Relaxed structures from a DFT study of the reaction In(CH3)3(g) + H* → In(CH3)2* + CH4(g) (exchange with a surface group; the molecule's C atom bonds to the surface group's H atom, and the rest of the molecule stays on the surface) at a surface Ga atom on H-covered GaN(0001)

They can include metastable forms and reference structures, such as a clean host or a free molecule. Learned potentials proposed many of the starting structures, and made any amorphous part.

A slab (B3F9Ga48H18N48), relaxed in r2SCAN+rVV10 with the first 45 atoms held:
126
Lattice="11.0051 0 0 -5.5026 9.5307 0 0 0 30" pbc="T T F"
F 3.091 1.156 6
F 8.459 2.099 6
F -0.544 3.099 6
F -2.412 4.332 6
F 2.956 5.276 6
F 4.958 6.276 6
F 3.091 7.509 6
F -2.546 8.453 6
F -0.544 9.453 6
B 3.668 0 6.457
B -1.834 3.177 6.457
B 3.668 6.354 6.457
H 9.171 0 6.987
H 0.917 1.588 6.987
H 6.42 1.588 6.987
H 3.668 3.177 6.987
H 0.917 4.765 6.987
H 6.42 4.765 6.987
H -1.834 6.354 6.987
H -4.585 7.942 6.987
H 0.917 7.942 6.987
N 3.668 0 7.997
N 9.171 0 7.997
N 0.917 1.588 7.997
N 6.42 1.588 7.997
N -1.834 3.177 7.997
N 3.668 3.177 7.997
N 0.917 4.765 7.997
N 6.42 4.765 7.997
N -1.834 6.354 7.997
N 3.668 6.354 7.997
N -4.585 7.942 7.997
N 0.917 7.942 7.997
Ga 1.834 0 8.635
Ga 7.337 0 8.635
Ga -0.917 1.588 8.635
Ga 4.586 1.588 8.635
Ga 1.834 3.177 8.635
Ga 7.337 3.177 8.635
Ga -0.917 4.765 8.635
Ga 4.585 4.765 8.635
Ga -3.668 6.354 8.635
Ga 1.834 6.354 8.635
Ga -0.917 7.942 8.635
Ga 4.585 7.942 8.635
N 1.83 0 10.579
N 7.337 0 10.566
N -0.915 1.585 10.58
N 4.587 1.592 10.579
N 1.834 3.177 10.566
N 7.333 3.177 10.58
N -0.915 4.769 10.579
N 4.588 4.762 10.58
N -3.668 6.354 10.566
N 1.83 6.354 10.579
N -0.915 7.939 10.579
N 4.587 7.946 10.58
Ga 3.668 0 11.224
Ga 9.17 0 11.226
Ga 0.918 1.589 11.226
Ga 6.42 1.587 11.226
Ga -1.834 3.177 11.224
Ga 3.667 3.177 11.226
Ga 0.918 4.764 11.226
Ga 6.42 4.766 11.226
Ga -1.835 6.354 11.226
Ga 3.668 6.354 11.224
Ga -4.585 7.941 11.226
Ga 0.918 7.943 11.226
N 3.668 0 13.188
N 9.164 0 13.162
N 0.92 1.594 13.162
N 6.423 1.583 13.162
N -1.834 3.177 13.188
N 3.662 3.177 13.162
N 0.92 4.76 13.162
N 6.423 4.771 13.162
N -1.841 6.354 13.162
N 3.668 6.354 13.188
N -4.582 7.937 13.162
N 0.92 7.948 13.162
Ga 1.807 0 13.805
Ga -0.903 1.565 13.805
Ga 4.599 1.612 13.805
Ga 7.309 3.177 13.805
Ga 4.599 4.742 13.805
Ga -0.903 4.789 13.805
Ga 1.807 6.354 13.805
Ga -0.903 7.919 13.805
Ga 4.599 7.966 13.805
Ga 7.337 0 13.854
Ga 1.834 3.177 13.854
Ga -3.668 6.354 13.854
N 1.81 0 15.764
N 7.337 0 15.763
N -0.905 1.568 15.763
N 4.597 1.609 15.764
N 1.834 3.177 15.763
N 7.313 3.177 15.763
N 4.597 4.745 15.763
N -0.905 4.786 15.763
N -3.668 6.354 15.763
N 1.81 6.354 15.763
N -0.905 7.921 15.764
N 4.598 7.963 15.763
Ga 3.668 0 16.041
Ga -1.834 3.177 16.041
Ga 3.668 6.354 16.041
Ga 9.146 0 16.52
Ga 0.929 1.61 16.52
Ga 6.432 1.567 16.52
Ga 3.643 3.177 16.52
Ga 0.929 4.744 16.52
Ga 6.432 4.787 16.52
Ga -1.859 6.354 16.52
Ga -4.573 7.921 16.52
Ga 0.93 7.964 16.52
H 9.178 0 18.067
H 0.914 1.583 18.067
H 6.416 1.594 18.067
H 3.675 3.177 18.067
H 0.914 4.771 18.067
H 6.416 4.76 18.067
H -1.828 6.354 18.067
H -4.589 7.948 18.067
H 0.914 7.937 18.067

A slab (B3C3F9Ga48H27InN48), relaxed in r2SCAN+rVV10 with the first 45 atoms held:
139
Lattice="11.0051 0 0 -5.5026 9.5307 0 0 0 30" pbc="T T F"
F 3.091 1.156 6
F 8.459 2.099 6
F -0.544 3.099 6
F -2.412 4.332 6
F 2.956 5.276 6
F 4.958 6.276 6
F 3.091 7.509 6
F -2.546 8.453 6
F -0.544 9.453 6
B 3.668 0 6.457
B -1.834 3.177 6.457
B 3.668 6.354 6.457
H 9.171 0 6.987
H 0.917 1.588 6.987
H 6.42 1.588 6.987
H 3.668 3.177 6.987
H 0.917 4.765 6.987
H 6.42 4.765 6.987
H -1.834 6.354 6.987
H -4.585 7.942 6.987
H 0.917 7.942 6.987
N 3.668 0 7.997
N 9.171 0 7.997
N 0.917 1.588 7.997
N 6.42 1.588 7.997
N -1.834 3.177 7.997
N 3.668 3.177 7.997
N 0.917 4.765 7.997
N 6.42 4.765 7.997
N -1.834 6.354 7.997
N 3.668 6.354 7.997
N -4.585 7.942 7.997
N 0.917 7.942 7.997
Ga 1.834 0 8.635
Ga 7.337 0 8.635
Ga -0.917 1.588 8.635
Ga 4.586 1.588 8.635
Ga 1.834 3.177 8.635
Ga 7.337 3.177 8.635
Ga -0.917 4.765 8.635
Ga 4.585 4.765 8.635
Ga -3.668 6.354 8.635
Ga 1.834 6.354 8.635
Ga -0.917 7.942 8.635
Ga 4.585 7.942 8.635
N 1.83 -0.001 10.574
N 7.334 0 10.566
N -0.914 1.585 10.58
N 4.588 1.592 10.576
N 1.836 3.175 10.568
N 7.332 3.176 10.581
N -0.916 4.771 10.58
N 4.587 4.761 10.583
N -3.667 6.356 10.566
N 1.829 6.356 10.581
N -0.915 7.938 10.574
N 4.59 7.946 10.581
Ga 9.168 0 11.221
Ga 0.921 1.583 11.228
Ga 6.416 1.586 11.229
Ga -1.833 3.178 11.221
Ga 3.67 3.171 11.23
Ga 0.918 4.764 11.22
Ga 6.423 4.77 11.221
Ga -1.833 6.36 11.233
Ga 3.668 6.356 11.221
Ga -4.58 7.945 11.232
Ga 0.91 7.945 11.231
Ga -1.835 9.528 11.222
N 0.926 1.584 13.164
N 6.417 1.58 13.165
N -1.833 3.179 13.187
N 3.666 3.166 13.172
N 0.92 4.761 13.158
N 6.424 4.775 13.16
N -1.838 6.364 13.168
N 3.668 6.357 13.192
N -4.573 7.944 13.166
N 0.908 7.951 13.166
N -1.834 9.527 13.164
N 3.66 9.529 13.156
Ga -0.9 1.561 13.79
Ga 4.586 1.569 13.83
Ga 1.828 3.173 13.827
Ga 7.306 3.175 13.79
Ga 4.6 4.742 13.782
Ga -0.905 4.798 13.796
Ga 1.798 6.362 13.794
Ga 4.61 7.973 13.796
Ga -3.657 9.529 13.848
Ga 1.832 9.528 13.846
Ga -3.664 6.361 13.852
Ga -0.923 7.949 13.853
N 10.092 1.565 15.75
N 1.83 0 15.77
N 4.595 1.581 15.765
N 1.83 3.175 15.757
N 7.317 3.188 15.752
N -0.894 4.782 15.761
N 4.597 4.753 15.766
N -3.668 6.355 15.768
N 1.808 6.353 15.757
N -0.917 7.935 15.776
N 4.596 7.967 15.759
N 1.833 9.53 15.76
Ga -1.83 3.178 16.02
Ga 3.662 6.369 16.018
Ga 3.66 3.151 16.342
Ga 9.14 0.001 16.508
Ga 0.923 1.578 16.478
Ga 6.428 1.573 16.477
Ga 0.932 4.751 16.5
Ga 6.445 4.793 16.503
Ga -1.843 6.368 16.504
Ga -4.565 7.943 16.504
Ga 0.903 7.964 16.503
Ga -1.839 9.512 16.479
H 0.873 1.641 18.032
H 6.459 1.637 18.031
H 3.661 3.19 18.022
H 9.184 0.014 18.061
H 6.376 4.742 18.057
H 0.968 4.763 18.056
H -1.837 6.289 18.058
H 0.95 7.935 18.058
H 6.392 7.934 18.059
C 3.676 0.101 18.472
H 4.603 0.625 18.74
H 2.747 0.613 18.753
H -1.816 8.669 18.984
In 3.673 2.559 19.86
H 1.06 3.254 19.927
H 6.256 3.347 19.965
H 6.131 1.68 20.557
C 1.67 2.665 20.607
C 5.68 2.67 20.593
H 1.255 1.661 20.688
H 5.665 3.031 21.621
H 1.692 3.133 21.592

A slab (B3C2F9Ga48H23InN48), relaxed in r2SCAN+rVV10 with the first 45 atoms held:
134
Lattice="11.0051 0 0 -5.5026 9.5307 0 0 0 30" pbc="T T F"
F 3.091 1.156 6
F 8.459 2.099 6
F -0.544 3.099 6
F -2.412 4.332 6
F 2.956 5.276 6
F 4.958 6.276 6
F 3.091 7.509 6
F -2.546 8.453 6
F -0.544 9.453 6
B 3.668 0 6.457
B -1.834 3.177 6.457
B 3.668 6.354 6.457
H 9.171 0 6.987
H 0.917 1.588 6.987
H 6.42 1.588 6.987
H 3.668 3.177 6.987
H 0.917 4.765 6.987
H 6.42 4.765 6.987
H -1.834 6.354 6.987
H -4.585 7.942 6.987
H 0.917 7.942 6.987
N 3.668 0 7.997
N 9.171 0 7.997
N 0.917 1.588 7.997
N 6.42 1.588 7.997
N -1.834 3.177 7.997
N 3.668 3.177 7.997
N 0.917 4.765 7.997
N 6.42 4.765 7.997
N -1.834 6.354 7.997
N 3.668 6.354 7.997
N -4.585 7.942 7.997
N 0.917 7.942 7.997
Ga 1.834 0 8.635
Ga 7.337 0 8.635
Ga -0.917 1.588 8.635
Ga 4.586 1.588 8.635
Ga 1.834 3.177 8.635
Ga 7.337 3.177 8.635
Ga -0.917 4.765 8.635
Ga 4.585 4.765 8.635
Ga -3.668 6.354 8.635
Ga 1.834 6.354 8.635
Ga -0.917 7.942 8.635
Ga 4.585 7.942 8.635
N -0.915 1.585 10.58
N 4.587 1.594 10.578
N 1.835 3.177 10.566
N 7.332 3.178 10.578
N -0.915 4.769 10.582
N 4.588 4.76 10.577
N 1.831 6.354 10.582
N 7.335 6.354 10.566
N -0.915 7.94 10.581
N 4.589 7.946 10.579
N -3.673 9.53 10.578
N 1.834 9.529 10.566
Ga 3.667 0.004 11.224
Ga 0.92 1.589 11.225
Ga 6.418 1.589 11.223
Ga 3.668 3.178 11.234
Ga 9.169 3.176 11.221
Ga 0.92 4.762 11.227
Ga 6.417 4.766 11.229
Ga -1.838 6.355 11.223
Ga 3.674 6.351 11.222
Ga -4.585 7.942 11.229
Ga 0.917 7.943 11.225
Ga 3.668 9.529 11.224
N 3.664 0.005 13.186
N 0.922 1.59 13.16
N 6.425 1.585 13.155
N -1.833 3.177 13.189
N 3.663 3.178 13.166
N 0.925 4.76 13.168
N 6.421 4.77 13.162
N -1.845 6.355 13.163
N 3.676 6.351 13.181
N 0.917 7.949 13.17
N 6.421 7.936 13.167
N 3.663 9.528 13.162
Ga 1.807 0 13.808
Ga 7.338 0.01 13.837
Ga -0.899 1.563 13.798
Ga 4.601 1.62 13.83
Ga 7.304 3.179 13.8
Ga 4.598 4.735 13.846
Ga -0.906 4.789 13.786
Ga 1.83 6.353 13.778
Ga -0.919 7.928 13.791
Ga 4.596 7.958 13.813
Ga 1.846 3.165 13.871
Ga 7.328 6.35 13.856
N 1.807 0.004 15.772
N 4.623 1.596 15.763
N 10.086 1.561 15.756
N 1.802 3.163 15.776
N 7.311 3.174 15.76
N -0.922 4.791 15.764
N 4.616 4.754 15.777
N -3.664 6.359 15.77
N 1.833 6.356 15.756
N -0.925 7.923 15.767
N 4.595 7.972 15.77
N 1.84 9.526 15.764
Ga 9.161 3.168 16.025
Ga 3.664 0.036 16.058
Ga 3.707 6.338 16.105
Ga 0.933 4.733 16.368
Ga 0.916 7.962 16.364
Ga 9.154 0.004 16.506
Ga 0.92 1.611 16.527
Ga 6.415 1.577 16.518
Ga 6.417 4.78 16.52
Ga -1.875 6.356 16.51
Ga -4.574 7.927 16.514
Ga 3.643 3.147 16.907
H 0.823 4.924 18.011
H 0.867 7.831 18.01
H 9.145 0.006 18.061
H 6.502 1.542 18.068
H 0.8 1.564 18.074
H 6.509 4.77 18.07
H -1.766 6.356 18.064
H -4.581 7.949 18.067
H 3.85 7.277 18.39
H 3.862 5.441 18.465
C 3.538 6.379 18.933
In 1.41 6.347 19.242
H 4.06 6.428 19.891
H -0.849 7.084 20.514
H -0.545 5.362 20.809
C -0.087 6.349 20.766
H 0.356 6.59 21.731
